Relaxed structures from a DFT study of an adatom of Al on free-standing monolayer 1T-PtS2

They can include metastable forms and reference structures, such as a clean host or a free molecule. Learned potentials proposed many of the starting structures, and made any amorphous part.

A slab (AlPt25S50, charge -1), relaxed in r2SCAN+rVV10:
76
Lattice="17.6178 0 0 -8.8089 15.2574 0 0 0 18" pbc="T T F"
S 15.535 1.204 7.076
S 12.253 1.034 7.246
S 14.04 4.131 7.245
S 8.785 1.03 7.296
S 0.016 4.037 7.337
S 7.021 4.078 7.325
S 10.506 4.107 7.267
S -1.759 7.121 7.317
S 1.771 7.109 7.325
S 5.28 7.125 7.333
S 8.789 7.14 7.325
S 12.31 7.136 7.296
S 0.011 10.166 7.331
S 3.539 10.172 7.325
S 1.763 13.221 7.317
S 5.322 13.227 7.337
S 5.248 0.997 7.397
S 3.518 4.048 7.364
S -3.515 10.185 7.379
S 7.063 10.189 7.364
S 10.571 10.215 7.396
S -1.768 13.211 7.379
S 1.815 0.929 7.49
S -5.263 13.212 7.515
S 8.912 13.223 7.49
Pt 10.552 0.009 8.544
Pt 14.028 0.052 8.509
Pt 17.531 0.052 8.49
Pt 8.789 3.062 8.549
Pt 12.293 3.075 8.485
Pt 15.779 3.085 8.508
Pt 10.553 6.117 8.549
Pt 14.078 6.117 8.543
Pt 1.776 3.028 8.626
Pt 5.275 3.045 8.616
Pt 0 6.089 8.564
Pt 3.522 6.097 8.584
Pt 7.037 6.11 8.576
Pt -5.273 9.148 8.602
Pt -1.744 9.142 8.586
Pt 1.774 9.148 8.569
Pt 5.291 9.161 8.584
Pt 8.811 9.168 8.616
Pt 0.021 12.198 8.586
Pt 3.537 12.214 8.564
Pt 7.076 12.208 8.627
Pt -1.749 15.252 8.603
Pt -3.482 12.183 8.682
Pt -6.991 12.169 8.772
Pt -5.224 15.229 8.772
S 14.024 2.077 9.733
S 7.063 2.036 9.834
S -0.074 2.051 9.809
S 10.561 2.05 9.766
S -1.78 5.101 9.803
S 1.753 5.094 9.829
S 5.287 5.093 9.835
S 8.803 5.09 9.806
S 12.315 5.088 9.766
S -3.506 8.124 9.83
S 0.017 8.121 9.813
S 3.528 8.136 9.82
S 7.043 8.134 9.835
S 10.578 8.125 9.833
S 1.785 11.184 9.813
S 5.276 11.194 9.829
S 0.022 14.234 9.831
S 3.502 14.251 9.804
S 6.996 14.298 9.809
S 3.538 2.061 9.925
S -5.206 11.106 9.945
S -1.697 11.152 9.867
S 8.794 11.164 9.924
S -3.411 14.214 9.946
S -6.527 13.941 10.331
Al -8.477 15.068 10.924

A slab (AlPt25S50, charge -1, net moment 2 μB), relaxed in r2SCAN+rVV10:
76
Lattice="17.6178 0 0 -8.8089 15.2574 0 0 0 18" pbc="T T F"
Pt 8.65 15.158 7.517
S 15.639 1.261 7.619
S 8.92 12.903 7.619
S 1.857 1.063 7.703
S 5.26 0.988 7.829
S 8.811 1.014 7.816
S 12.351 1.02 7.819
S 3.493 4.047 7.829
S -0.008 4.068 7.85
S 7.065 4.071 7.804
S 10.555 4.084 7.817
S 1.763 7.118 7.839
S 5.291 7.111 7.815
S 8.822 7.085 7.815
S 0.012 10.17 7.845
S 3.542 10.176 7.818
S 7.066 10.176 7.819
S -5.283 13.204 7.85
S -1.755 13.212 7.84
S 1.782 13.225 7.819
S 5.341 13.246 7.804
S 14.106 4.111 7.859
S -1.751 7.126 7.879
S 12.35 7.122 7.864
S 10.621 10.149 7.859
S -3.506 10.166 7.879
Pt 10.585 0.004 9.06
Pt 14.111 0.035 9.059
Pt 1.752 3.028 9.08
Pt 5.27 3.034 9.061
Pt 8.807 3.048 9.063
Pt -1.782 3.092 9.107
Pt 12.346 3.055 9.073
Pt -3.512 6.117 9.126
Pt 0.013 6.104 9.111
Pt 3.528 6.092 9.068
Pt 7.05 6.091 9.063
Pt 10.575 6.098 9.086
Pt -5.26 9.145 9.126
Pt -1.738 9.16 9.116
Pt 1.784 9.158 9.076
Pt 5.303 9.153 9.059
Pt 8.827 9.152 9.072
Pt -7.015 12.156 9.106
Pt -3.509 12.205 9.111
Pt 0.022 12.21 9.077
Pt 3.562 12.22 9.056
Pt 7.093 12.191 9.058
Pt -5.302 15.249 9.08
Pt -1.761 15.254 9.069
Al 8.808 15.248 9.871
S 3.489 2.007 10.336
S 7.044 2.032 10.302
S 10.576 2.036 10.302
S 1.781 5.079 10.333
S 5.289 5.072 10.302
S 8.805 5.076 10.313
S 12.329 5.083 10.339
S 3.546 8.134 10.311
S 7.058 8.129 10.301
S 10.573 8.124 10.339
S 1.794 11.199 10.312
S 5.311 11.191 10.301
S -3.513 14.248 10.334
S 0.016 14.248 10.312
S 3.545 14.249 10.301
S 14.105 2.036 10.351
S -1.746 5.113 10.386
S -3.493 8.147 10.382
S 0.035 8.154 10.351
S -5.247 11.177 10.386
S -1.723 11.199 10.351
S 8.822 11.187 10.351
S -0.009 2.173 10.483
S -6.923 14.15 10.483
S 6.921 14.159 10.465

A slab (AlPt25S50, charge -1), relaxed in r2SCAN+rVV10:
76
Lattice="17.6178 0 0 -8.8089 15.2574 0 0 0 18" pbc="T T F"
S 8.813 1.029 6.909
S 5.355 1.074 6.878
S 12.267 1.075 6.876
S 3.525 4.079 6.947
S 7.056 4.082 6.913
S 10.57 4.082 6.913
S 14.1 4.08 6.945
S 5.287 7.129 6.949
S 8.813 7.123 6.929
S 12.339 7.129 6.949
S -1.77 13.222 6.944
S 1.778 13.222 6.943
S 1.742 0.997 7
S 15.885 0.997 6.998
S 0.005 4.042 7
S -1.75 7.116 6.961
S 1.758 7.116 6.961
S -3.524 10.173 6.964
S 0.004 10.167 6.952
S 3.532 10.173 6.963
S 7.063 10.188 6.977
S 10.564 10.187 6.978
S -5.312 13.222 7.008
S 5.322 13.222 7.007
S 8.813 13.217 7.035
Pt 3.554 0.013 8.198
Pt 7.044 0.009 8.17
Pt 10.581 0.009 8.169
Pt 14.073 0.013 8.194
Pt 1.783 3.041 8.233
Pt 15.843 3.041 8.231
Pt 5.301 3.064 8.173
Pt 8.813 3.061 8.16
Pt 12.325 3.064 8.172
Pt -3.521 6.105 8.198
Pt 0.004 6.095 8.217
Pt 3.529 6.105 8.198
Pt 7.052 6.11 8.182
Pt 10.574 6.109 8.182
Pt 8.813 9.143 8.213
Pt -5.282 9.16 8.212
Pt -1.757 9.155 8.202
Pt 1.765 9.155 8.202
Pt 5.29 9.16 8.21
Pt -3.52 12.209 8.212
Pt 0.004 12.213 8.184
Pt 3.528 12.209 8.211
Pt 0.003 0.028 8.271
Pt 7.057 12.191 8.272
Pt 10.569 12.191 8.272
S 3.575 2.038 9.437
S 7.06 2.041 9.407
S 10.566 2.041 9.407
S 14.051 2.038 9.435
S 5.294 5.088 9.435
S 8.813 5.088 9.416
S 12.332 5.087 9.435
S -3.517 8.135 9.448
S 0.004 8.139 9.45
S 3.525 8.136 9.447
S -1.747 11.195 9.441
S 1.756 11.195 9.44
S 0.004 14.249 9.421
S -3.502 14.254 9.436
S 3.511 14.255 9.433
S -1.772 5.094 9.46
S 1.78 5.095 9.46
S 7.049 8.134 9.452
S 10.577 8.134 9.453
S -5.263 11.179 9.481
S 5.271 11.179 9.48
S 8.813 11.159 9.512
S 0.004 2.062 9.551
S -7.1 14.201 9.61
S 7.108 14.199 9.611
Al 8.813 14.95 11.124

A slab (AlPt25S50, charge -2, net moment 1 μB), relaxed in r2SCAN+rVV10:
76
Lattice="17.6178 0 0 -8.8089 15.2574 0 0 0 18" pbc="T T F"
S 15.573 1.181 7.106
S 12.193 1.067 7.218
S 13.984 4.165 7.219
S 8.776 1.034 7.317
S 10.493 4.114 7.276
S -1.75 7.114 7.343
S 12.302 7.141 7.317
S 1.774 13.217 7.344
S 5.247 1.006 7.435
S 0.038 4.017 7.387
S 3.509 4.041 7.416
S 7.015 4.082 7.356
S 1.776 7.104 7.37
S 5.276 7.127 7.382
S 8.782 7.143 7.356
S -3.513 10.182 7.411
S 0.02 10.161 7.362
S 3.546 10.169 7.37
S 7.065 10.2 7.417
S 10.562 10.211 7.434
S -1.764 13.21 7.411
S 5.35 13.218 7.388
S 1.822 0.926 7.54
S 8.918 13.218 7.541
S -5.258 13.208 7.562
Pt 14.03 0.058 8.516
Pt 17.5 0.069 8.494
Pt 12.286 3.079 8.49
Pt 15.774 3.079 8.516
Pt 10.552 0.013 8.558
Pt 8.784 3.063 8.573
Pt 0.002 6.077 8.601
Pt 3.521 6.093 8.635
Pt 7.035 6.111 8.616
Pt 10.549 6.12 8.573
Pt 14.075 6.114 8.558
Pt -1.739 9.136 8.614
Pt 1.778 9.146 8.609
Pt -5.272 9.151 8.637
Pt 5.294 9.163 8.635
Pt 0.028 12.197 8.614
Pt 3.548 12.219 8.601
Pt -1.751 15.249 8.637
Pt 1.785 3.011 8.695
Pt 5.276 3.044 8.663
Pt 8.812 9.168 8.663
Pt -3.474 12.178 8.72
Pt 7.095 12.207 8.696
Pt -6.979 12.165 8.821
Pt -5.216 15.22 8.821
S 14.007 2.085 9.731
S 10.56 2.05 9.781
S -1.794 5.083 9.811
S 8.806 5.089 9.833
S 12.315 5.089 9.781
S 0.016 8.116 9.848
S 1.789 11.187 9.848
S 3.511 14.271 9.81
S -0.048 2.027 9.906
S 7.069 2.027 9.872
S 1.752 5.09 9.882
S 5.288 5.089 9.884
S -3.5 8.113 9.858
S 3.525 8.137 9.87
S 7.046 8.134 9.884
S 10.589 8.123 9.872
S -1.686 11.146 9.896
S 5.278 11.197 9.882
S 0.034 14.233 9.858
S 7.033 14.286 9.908
S 3.548 2.044 9.987
S -5.19 11.104 9.991
S 8.814 11.164 9.987
S -3.402 14.202 9.991
S -6.54 13.948 10.399
Al -8.466 15.061 10.894

A slab (AlPt25S50, charge -2, net moment 3 μB), relaxed in r2SCAN+rVV10:
76
Lattice="17.6178 0 0 -8.8089 15.2574 0 0 0 18" pbc="T T F"
Pt 0.011 0.202 7.496
S 2.103 1.083 7.598
S 15.536 1.091 7.562
S 10.562 4.069 7.741
S 13.99 4.109 7.679
S 8.814 7.11 7.728
S 12.328 7.127 7.744
S 8.821 13.135 7.67
S 5.364 1.009 7.789
S 8.81 1.008 7.8
S 12.282 1 7.776
S 0.03 4.001 7.771
S 3.526 4.048 7.781
S 7.06 4.07 7.75
S -1.754 7.101 7.754
S 1.773 7.101 7.771
S 5.29 7.13 7.772
S -3.514 10.168 7.784
S 0.01 10.156 7.789
S 3.525 10.171 7.794
S 7.052 10.213 7.799
S 10.571 10.205 7.774
S -5.262 13.21 7.806
S -1.745 13.209 7.82
S 1.764 13.209 7.82
S 5.28 13.217 7.807
Pt 14.046 0.005 9.038
Pt 1.795 3.012 9.032
Pt 5.313 3.038 9.024
Pt 12.322 3.048 8.992
Pt 15.838 3.013 8.985
Pt 8.804 3.053 9.02
Pt 0.005 6.065 9.001
Pt 3.535 6.086 9.018
Pt 7.058 6.12 9.005
Pt 10.569 6.112 8.99
Pt 14.09 6.086 8.984
Pt -1.755 9.127 9.019
Pt 1.768 9.131 9.03
Pt -5.286 9.162 9.015
Pt 5.294 9.161 9.031
Pt 8.811 9.16 9.015
Pt -7.041 12.23 9.037
Pt 7.066 12.241 9.042
Pt -3.509 12.192 9.058
Pt 0.009 12.181 9.059
Pt 3.527 12.198 9.061
Pt -1.738 15.24 9.07
Pt 1.758 15.246 9.061
Pt -5.214 15.251 9.063
Al 0.036 0.015 9.861
S 14.064 2.061 10.25
S -1.773 5.048 10.214
S 8.813 5.097 10.238
S 12.327 5.086 10.231
S 10.573 8.139 10.245
S 3.563 2.047 10.303
S 7.06 2.023 10.299
S 10.574 2.04 10.276
S 1.768 5.067 10.261
S 5.303 5.08 10.259
S -3.52 8.112 10.255
S 0.003 8.101 10.261
S 3.534 8.118 10.271
S 7.054 8.145 10.27
S -1.751 11.147 10.293
S -5.278 11.184 10.29
S 1.769 11.156 10.298
S 5.296 11.186 10.294
S 8.823 11.244 10.289
S -3.487 14.212 10.333
S 0.013 14.21 10.324
S 3.509 14.22 10.328
S 6.931 14.192 10.433
S 0.095 2.152 10.504
S -6.913 14.153 10.463

A slab (AlPt25S50, charge -2, net moment 1 μB), relaxed in r2SCAN+rVV10:
76
Lattice="17.6178 0 0 -8.8089 15.2574 0 0 0 18" pbc="T T F"
S 13.858 4.244 7.261
S 7.015 9.969 7.329
S 8.801 1.024 7.433
S 12.253 1.097 7.411
S 7.01 4.089 7.412
S 10.496 4.109 7.36
S 8.755 7.132 7.383
S 12.289 7.189 7.389
S 5.279 1.013 7.527
S -1.729 7.11 7.486
S 5.223 7.097 7.475
S -3.512 10.192 7.463
S 0.023 10.172 7.478
S 3.529 10.191 7.503
S 10.544 10.225 7.461
S -1.743 13.227 7.487
S 1.793 13.234 7.489
S 3.457 4.045 7.577
S 1.746 7.08 7.559
S -5.265 13.25 7.576
S 5.364 13.32 7.673
S 8.796 13.341 7.731
S 1.792 0.993 7.76
S 0 3.943 7.79
S 15.989 1.001 7.859
Pt 8.791 3.076 8.65
Pt 12.246 3.132 8.635
Pt 10.536 6.136 8.623
Pt 7.075 0.002 8.731
Pt 10.578 0.026 8.704
Pt 5.301 3.055 8.747
Pt 7.025 6.115 8.675
Pt 14.044 6.157 8.66
Pt -5.299 9.18 8.685
Pt -1.753 9.158 8.713
Pt 1.768 9.156 8.747
Pt 5.282 9.155 8.717
Pt 8.787 9.165 8.676
Pt 0.026 12.21 8.724
Pt 15.713 3.139 8.833
Pt -0.018 6.09 8.826
Pt 3.504 6.093 8.802
Pt -7.021 12.198 8.816
Pt -3.488 12.198 8.755
Pt 3.546 12.224 8.767
Pt 7.071 12.214 8.825
Pt 14.075 0.026 8.924
Pt -5.203 15.235 8.887
Pt 1.83 3.031 9.013
Pt -8.637 15.222 9.137
S 10.533 2.076 9.92
S 8.804 5.109 9.888
S 12.282 5.152 9.885
S 7.05 8.134 9.929
S -3.539 8.17 9.944
S 10.562 8.15 9.912
S 7.088 2.049 9.952
S 5.312 5.091 9.987
S -1.893 5.163 9.99
S -0.014 8.165 9.991
S 3.525 8.155 10.011
S 8.807 11.142 9.991
S -5.238 11.157 10.001
S -1.727 11.177 9.972
S 1.766 11.189 9.978
S 5.311 11.167 9.978
S 0.027 14.245 9.967
S 3.462 14.261 10.01
S 3.69 2.023 10.134
S 13.906 2.129 10.146
S 1.756 5.134 10.138
S -3.413 14.198 10.051
S -6.861 14.115 10.208
Al 16.112 1.449 10.487
S 0.682 1.776 10.739
S 7.24 14.47 10.668

A slab (AlPt25S50, net moment 1 μB), relaxed in r2SCAN+rVV10:
76
Lattice="17.6178 0 0 -8.8089 15.2574 0 0 0 18" pbc="T T F"
Pt 7.05 12.404 7.511
S 4.962 13.299 7.623
S 9.136 13.301 7.62
S 7.047 10.079 7.71
S 1.765 1.007 7.834
S 5.295 1.019 7.837
S 8.801 1.019 7.837
S 12.331 1.006 7.834
S 15.857 0.975 7.827
S 0 4.061 7.834
S 3.524 4.078 7.83
S 7.048 4.089 7.827
S 10.571 4.078 7.83
S 14.096 4.061 7.834
S 5.281 7.165 7.841
S 8.814 7.165 7.84
S -1.761 7.12 7.866
S 1.756 7.13 7.858
S 12.339 7.13 7.858
S -3.515 10.169 7.897
S -0.008 10.168 7.897
S 3.502 10.183 7.873
S 10.593 10.184 7.873
S -5.251 13.2 7.875
S -1.761 13.213 7.88
S 1.729 13.199 7.876
Pt 3.538 0.002 9.085
Pt 7.048 0.006 9.099
Pt 10.558 0.002 9.086
Pt 1.765 3.045 9.075
Pt 12.331 3.045 9.075
Pt 15.857 3.029 9.071
Pt 5.289 3.063 9.074
Pt 8.806 3.063 9.074
Pt 0 6.09 9.096
Pt 3.528 6.115 9.084
Pt 7.048 6.128 9.071
Pt 10.567 6.115 9.083
Pt 14.095 6.09 9.096
Pt -5.28 9.15 9.128
Pt -1.761 9.14 9.136
Pt 1.757 9.149 9.128
Pt 5.293 9.189 9.09
Pt 8.802 9.189 9.089
Pt -7.002 12.21 9.117
Pt -3.51 12.199 9.142
Pt -0.012 12.199 9.142
Pt 3.48 12.21 9.117
Pt -8.787 15.23 9.067
Pt 5.266 15.229 9.068
Al 7.048 12.221 9.861
S 0.002 2.019 10.316
S 3.532 2.04 10.319
S 10.564 2.04 10.319
S 14.093 2.019 10.316
S 7.048 2.052 10.325
S -1.761 5.054 10.329
S 1.771 5.076 10.327
S 5.295 5.098 10.315
S 8.801 5.099 10.315
S 12.324 5.076 10.327
S 3.534 8.135 10.35
S 10.561 8.135 10.349
S 7.048 8.161 10.322
S -7.027 14.253 10.338
S 3.506 14.252 10.338
S -3.526 8.11 10.367
S 0.003 8.11 10.367
S -5.264 11.171 10.402
S -1.761 11.17 10.399
S 1.741 11.171 10.402
S -3.518 14.256 10.356
S -0.004 14.256 10.356
S 5.152 11.141 10.489
S 8.944 11.141 10.489
S 7.048 14.397 10.473

A slab (AlPt25S50, net moment 1 μB), relaxed in HSE06:
76
Lattice="17.6268 0 0 -8.8134 15.2653 0 0 0 18" pbc="T T F"
Pt 7.054 12.425 7.509
S 4.952 13.31 7.664
S 9.156 13.315 7.658
S 7.05 10.09 7.761
S 1.769 1.009 7.876
S 5.299 1.02 7.882
S 8.805 1.02 7.883
S 12.334 1.008 7.876
S 15.865 0.981 7.867
S 0 4.065 7.881
S 3.526 4.081 7.876
S 7.051 4.091 7.873
S 10.577 4.081 7.876
S 14.103 4.065 7.881
S -1.762 7.124 7.915
S 1.756 7.134 7.906
S 12.347 7.134 7.906
S 5.284 7.168 7.885
S 8.818 7.168 7.884
S -3.516 10.173 7.946
S -0.009 10.173 7.946
S 3.5 10.187 7.92
S 10.602 10.187 7.919
S -5.253 13.207 7.92
S -1.762 13.219 7.927
S 1.73 13.206 7.92
Pt 3.541 0.002 9.109
Pt 7.052 0.006 9.124
Pt 10.563 0.002 9.11
Pt 1.766 3.047 9.1
Pt 12.337 3.047 9.1
Pt 15.865 3.031 9.095
Pt 5.292 3.065 9.099
Pt 8.811 3.065 9.099
Pt 0 6.094 9.124
Pt 3.53 6.118 9.109
Pt 7.051 6.131 9.096
Pt 10.572 6.118 9.109
Pt 14.102 6.094 9.124
Pt 5.291 9.193 9.116
Pt 8.811 9.194 9.116
Pt -7.003 12.215 9.142
Pt 3.48 12.214 9.142
Pt -8.79 15.241 9.085
Pt 5.267 15.24 9.086
Pt -1.762 9.145 9.166
Pt -5.281 9.154 9.156
Pt 1.757 9.154 9.156
Pt -3.512 12.205 9.169
Pt -0.012 12.205 9.169
Al 7.052 12.218 9.849
S 0.001 2.014 10.318
S 3.534 2.041 10.322
S 10.569 2.041 10.323
S 14.101 2.014 10.318
S 7.052 2.053 10.329
S -1.762 5.056 10.335
S 1.773 5.078 10.333
S 5.298 5.101 10.32
S 8.805 5.101 10.319
S 12.329 5.078 10.332
S 7.051 8.166 10.325
S -7.032 14.261 10.338
S 3.508 14.26 10.339
S -3.527 8.114 10.376
S 0.003 8.114 10.376
S 3.539 8.14 10.354
S 10.562 8.141 10.352
S -5.268 11.178 10.408
S -1.762 11.177 10.406
S 1.743 11.178 10.409
S -3.52 14.264 10.361
S -0.004 14.264 10.361
S 5.154 11.146 10.491
S 8.95 11.147 10.491
S 7.052 14.398 10.462

A slab (AlPt25S50, charge +2, net moment 1 μB), relaxed in HSE06:
76
Lattice="17.6268 0 0 -8.8134 15.2653 0 0 0 18" pbc="T T F"
S 7.039 4.064 7.017
S 10.588 4.064 7.017
S 8.814 7.138 7.017
S 1.782 1.029 7.088
S 5.255 0.983 7.099
S 8.814 0.99 7.058
S 12.372 0.983 7.099
S 15.845 1.029 7.087
S 0 4.053 7.148
S 3.479 4.06 7.099
S 14.148 4.06 7.099
S -1.745 7.125 7.12
S 1.745 7.125 7.12
S 5.265 7.138 7.058
S 12.363 7.138 7.058
S -3.515 10.192 7.12
S 0 10.177 7.134
S 3.516 10.192 7.12
S 7.037 10.223 7.099
S 10.59 10.223 7.099
S -5.303 13.239 7.148
S -1.77 13.214 7.12
S 1.771 13.214 7.12
S 5.303 13.239 7.148
S 8.814 13.208 7.088
Pt 8.814 3.055 8.245
Pt 7.052 6.106 8.245
Pt 10.575 6.106 8.245
Pt 0 0 8.255
Pt 7.054 0.001 8.311
Pt 10.574 0.001 8.311
Pt 5.299 3.059 8.276
Pt 12.328 3.059 8.276
Pt -3.527 6.108 8.311
Pt 3.528 6.108 8.311
Pt 8.814 9.147 8.276
Pt -5.287 9.157 8.311
Pt -1.762 9.16 8.348
Pt 1.763 9.16 8.348
Pt 5.288 9.157 8.311
Pt 0 12.212 8.348
Pt 3.543 0.026 8.366
Pt 14.085 0.026 8.366
Pt 1.794 3.055 8.366
Pt 15.833 3.055 8.366
Pt 0 6.104 8.359
Pt -3.527 12.214 8.359
Pt 3.528 12.214 8.359
Pt 7.065 12.185 8.366
Pt 10.562 12.185 8.366
S 7.064 2.062 9.496
S 10.564 2.063 9.496
S 5.318 5.086 9.496
S 8.814 5.089 9.459
S 12.309 5.086 9.496
S -3.547 8.129 9.541
S 3.547 8.129 9.541
S 7.068 8.117 9.496
S 10.56 8.117 9.496
S 0 14.273 9.541
S 0 1.995 9.616
S 3.575 2.064 9.57
S 14.052 2.064 9.569
S -1.784 5.091 9.577
S 1.785 5.091 9.577
S 0 8.139 9.575
S 8.814 11.138 9.57
S -5.297 11.175 9.577
S -1.765 11.196 9.575
S 1.766 11.196 9.575
S 5.297 11.175 9.577
S -7.086 14.268 9.617
S -3.512 14.266 9.577
S 3.513 14.266 9.577
S 7.086 14.268 9.616
Al 0.001 0 10.983

A slab (AlPt25S50, charge +1), relaxed in HSE06:
76
Lattice="17.6268 0 0 -8.8134 15.2653 0 0 0 18" pbc="T T F"
S 12.016 1.357 7.498
S 5.434 12.759 7.498
Pt 4.64 14.876 7.589
S 1.717 13.189 7.652
S 8.722 1.058 7.781
S 16.013 1.089 7.845
S 7.044 4.09 7.849
S 5.314 7.086 7.849
S -0.006 10.137 7.843
S 3.527 10.055 7.781
S -1.787 13.222 7.843
S 1.782 1.003 7.911
S 5.276 1.01 7.87
S 0.01 4.072 7.911
S 3.527 4.057 7.868
S 10.592 4.13 7.869
S 14.14 4.116 7.921
S -1.758 7.124 7.927
S 1.763 7.095 7.87
S 8.85 7.13 7.91
S 12.365 7.135 7.948
S 7.123 10.138 7.869
S -3.516 10.167 7.925
S 10.612 10.171 7.948
S -5.273 13.212 7.927
S 8.885 13.219 7.92
Pt 10.517 0.057 8.861
Pt 3.558 12.11 8.861
Pt 8.802 3.072 9.049
Pt 5.311 9.117 9.049
Pt 0.014 12.205 9.008
Pt 7.049 0 9.065
Pt 1.787 3.052 9.119
Pt 5.296 3.052 9.085
Pt 12.331 3.098 9.077
Pt 0.02 6.108 9.133
Pt 3.541 6.091 9.085
Pt 7.067 6.1 9.102
Pt 1.775 9.135 9.065
Pt -1.741 9.161 9.133
Pt -3.5 12.208 9.133
Pt 7.099 12.161 9.077
Pt -5.263 15.258 9.133
Pt -1.727 3.102 9.16
Pt -3.503 6.123 9.174
Pt 10.594 6.118 9.153
Pt 8.846 9.146 9.153
Pt -5.26 9.16 9.178
Pt -7.012 12.2 9.174
Pt -8.741 15.249 9.16
Al 14.68 0.319 9.547
S 3.71 14.339 9.616
S 10.559 2.001 10.216
S 1.812 11.235 10.205
S 5.263 11.174 10.215
S 0.072 14.247 10.206
S 3.554 2.041 10.339
S 7.068 2.038 10.291
S 1.795 5.088 10.339
S 5.301 5.081 10.316
S 8.817 5.07 10.334
S 3.549 8.133 10.291
S 7.049 8.131 10.334
S 0.035 8.154 10.345
S -1.697 11.217 10.324
S -3.484 14.25 10.345
S 0.044 2.046 10.38
S -1.727 5.11 10.389
S 12.352 5.08 10.388
S 10.597 8.138 10.404
S -3.489 8.156 10.4
S -5.244 11.197 10.4
S 8.826 11.187 10.387
S -7.001 14.245 10.389
S 14.084 2.236 10.502
S 7.229 14.11 10.502

A slab (AlPt25S50, charge +1), relaxed in HSE06:
76
Lattice="17.6268 0 0 -8.8134 15.2653 0 0 0 18" pbc="T T F"
S 1.766 1.019 6.833
S 5.274 1.002 6.83
S 8.814 1.005 6.813
S 12.354 1.002 6.831
S 15.861 1.02 6.833
S 3.504 4.066 6.831
S 7.046 4.068 6.794
S 10.582 4.068 6.794
S 14.123 4.066 6.83
S -1.754 7.126 6.843
S 1.755 7.126 6.843
S 5.278 7.13 6.813
S 8.814 7.13 6.794
S 12.35 7.13 6.812
S -3.519 10.183 6.842
S 3.52 10.183 6.844
S 7.044 10.198 6.832
S 10.583 10.198 6.83
S -1.765 13.222 6.843
S 1.766 13.222 6.843
S 8.814 13.227 6.834
S 0.001 4.066 6.853
S 0.001 10.177 6.851
S -5.292 13.233 6.852
S 5.293 13.232 6.853
Pt 0 0 8.044
Pt 5.293 3.056 8.035
Pt 8.814 3.054 8.02
Pt 12.334 3.056 8.035
Pt 7.052 6.106 8.021
Pt 10.576 6.106 8.02
Pt 8.814 9.154 8.035
Pt 3.535 0.01 8.074
Pt 7.053 0.001 8.051
Pt 10.575 0.001 8.051
Pt 14.092 0.01 8.075
Pt 1.777 3.057 8.075
Pt 15.851 3.057 8.074
Pt -3.526 6.108 8.05
Pt 0 6.107 8.074
Pt 3.527 6.108 8.051
Pt -5.287 9.157 8.05
Pt -1.762 9.159 8.07
Pt 1.763 9.16 8.071
Pt 5.288 9.158 8.052
Pt -3.525 12.212 8.074
Pt 0 12.212 8.071
Pt 3.525 12.212 8.075
Pt 7.055 12.199 8.075
Pt 10.573 12.199 8.074
S 8.814 5.089 9.24
S 0 2.028 9.31
S 3.548 2.048 9.29
S 7.057 2.048 9.256
S 10.571 2.048 9.256
S 14.079 2.049 9.289
S -1.773 5.091 9.293
S 1.774 5.091 9.294
S 5.302 5.087 9.257
S 12.325 5.088 9.256
S -3.536 8.135 9.279
S 0 8.14 9.297
S 3.536 8.135 9.28
S 7.059 8.13 9.257
S 10.569 8.13 9.256
S -5.291 11.184 9.293
S -1.764 11.195 9.296
S 1.764 11.195 9.297
S 5.292 11.184 9.294
S 8.814 11.169 9.29
S -7.056 14.251 9.309
S -3.518 14.256 9.293
S 0 14.26 9.279
S 3.519 14.256 9.294
S 7.058 14.252 9.31
Al 17.622 0.003 11.206

A slab (AlPt25S50, net moment 1 μB), relaxed in HSE06:
76
Lattice="17.6268 0 0 -8.8134 15.2653 0 0 0 18" pbc="T T F"
S 15.514 1.22 7.177
S 8.786 1.022 7.438
S 12.277 1.022 7.401
S 0.007 4.049 7.449
S 10.523 4.102 7.401
S 14.068 4.123 7.401
S 12.322 7.146 7.438
S 5.311 13.235 7.449
S 5.236 0.982 7.54
S 3.513 4.043 7.491
S 7.016 4.069 7.454
S -1.762 7.129 7.455
S 1.768 7.115 7.453
S 5.28 7.129 7.457
S 8.797 7.155 7.454
S -3.515 10.193 7.523
S 0.007 10.173 7.474
S 3.536 10.177 7.453
S 7.069 10.202 7.491
S 10.581 10.24 7.54
S -1.771 13.213 7.523
S 1.759 13.228 7.455
S 1.845 0.931 7.571
S 8.929 13.203 7.571
S -5.262 13.215 7.653
Pt 17.526 0.058 8.478
Pt 14.035 0.054 8.617
Pt 12.295 3.079 8.604
Pt 15.784 3.085 8.618
Pt 10.558 0.007 8.663
Pt 1.775 3.027 8.711
Pt 5.281 3.047 8.72
Pt 8.793 3.062 8.659
Pt 0 6.094 8.672
Pt 3.524 6.099 8.686
Pt 7.041 6.112 8.676
Pt 10.558 6.12 8.659
Pt 14.086 6.119 8.663
Pt -1.745 9.147 8.708
Pt -5.277 9.154 8.721
Pt 1.775 9.152 8.681
Pt 5.293 9.165 8.686
Pt 8.815 9.169 8.72
Pt 0.019 12.203 8.708
Pt 3.536 12.219 8.672
Pt 7.08 12.215 8.711
Pt -1.752 15.259 8.721
Pt -3.484 12.189 8.807
Pt -6.993 12.182 8.889
Pt -5.232 15.231 8.889
S 14.034 2.075 9.827
S -0.065 2.033 9.853
S 7.064 2.042 9.924
S 10.565 2.055 9.862
S -1.776 5.105 9.901
S 1.755 5.085 9.906
S 5.292 5.095 9.915
S 8.806 5.093 9.89
S 12.316 5.089 9.862
S -3.514 8.127 9.926
S 0.02 8.121 9.907
S 3.535 8.136 9.901
S 7.048 8.135 9.915
S 10.577 8.127 9.924
S 1.791 11.188 9.907
S 5.287 11.204 9.906
S 0.019 14.246 9.926
S 3.505 14.252 9.901
S 7.02 14.305 9.852
S 3.533 2.067 10.001
S -5.216 11.11 10.045
S -1.698 11.158 9.971
S 8.79 11.173 10.001
S -3.415 14.228 10.045
S -6.519 13.941 10.466
Al -8.465 15.065 10.823
